Relaxed structures: MgSe/AlSb on GaAs0.125Sb0.875(110)

Each layer is strained to the substrate's lattice, and an alloy is one quasirandom cell.

Bulk MgSe, strained in its (110) plane (MgSe), relaxed in r2SCAN+rVV10:
{"group": "Imm2", "cell": {"a": 4.123, "b": 4.279, "c": 6.052}, "sites": [["Mg", "2b", 0, 0.5, 0.2533], ["Se", "2a", 0, 0, 0.4967]]}

Bulk AlSb, strained in its (110) plane (AlSb), relaxed in r2SCAN+rVV10:
{"group": "Imm2", "cell": {"a": 4.279, "b": 4.413, "c": 6.052}, "sites": [["Al", "2b", 0, 0.5, 0.0025], ["Sb", "2a", 0, 0, 0.2475]]}

A superlattice of the two layers (8 Al, 8 Mg, 8 Sb and 8 Se atoms), relaxed in r2SCAN:
32
Lattice="4.2794 0 0 0 6.052 0 0 0 34.1404" pbc="T T T"
Se 2.14 4.411 1.026
Mg 0 5.904 1.041
Se 0 1.345 3.142
Mg 2.14 2.796 3.073
Se 2.14 4.361 5.131
Mg 0 5.833 5.182
Se 0 1.339 7.234
Mg 2.14 2.813 7.197
Se 2.14 4.365 9.256
Mg 0 5.839 9.293
Mg 2.14 2.807 11.308
Se 0 1.335 11.36
Se 2.14 4.371 13.349
Mg 0 5.822 13.417
Mg 2.14 2.878 15.45
Se 0 1.385 15.464
Al 0 0.133 17.603
Sb 2.14 4.656 17.575
Sb 0 1.699 19.76
Al 2.14 3.254 19.815
Al 0 0.215 21.977
Sb 2.14 4.722 22.026
Sb 0 1.695 24.191
Al 2.14 3.24 24.231
Al 0 0.213 26.399
Sb 2.14 4.721 26.44
Sb 0 1.696 28.605
Al 2.14 3.241 28.654
Al 0 0.228 30.815
Sb 2.14 4.725 30.87
Al 2.14 3.159 33.028
Sb 0 1.63 33.055
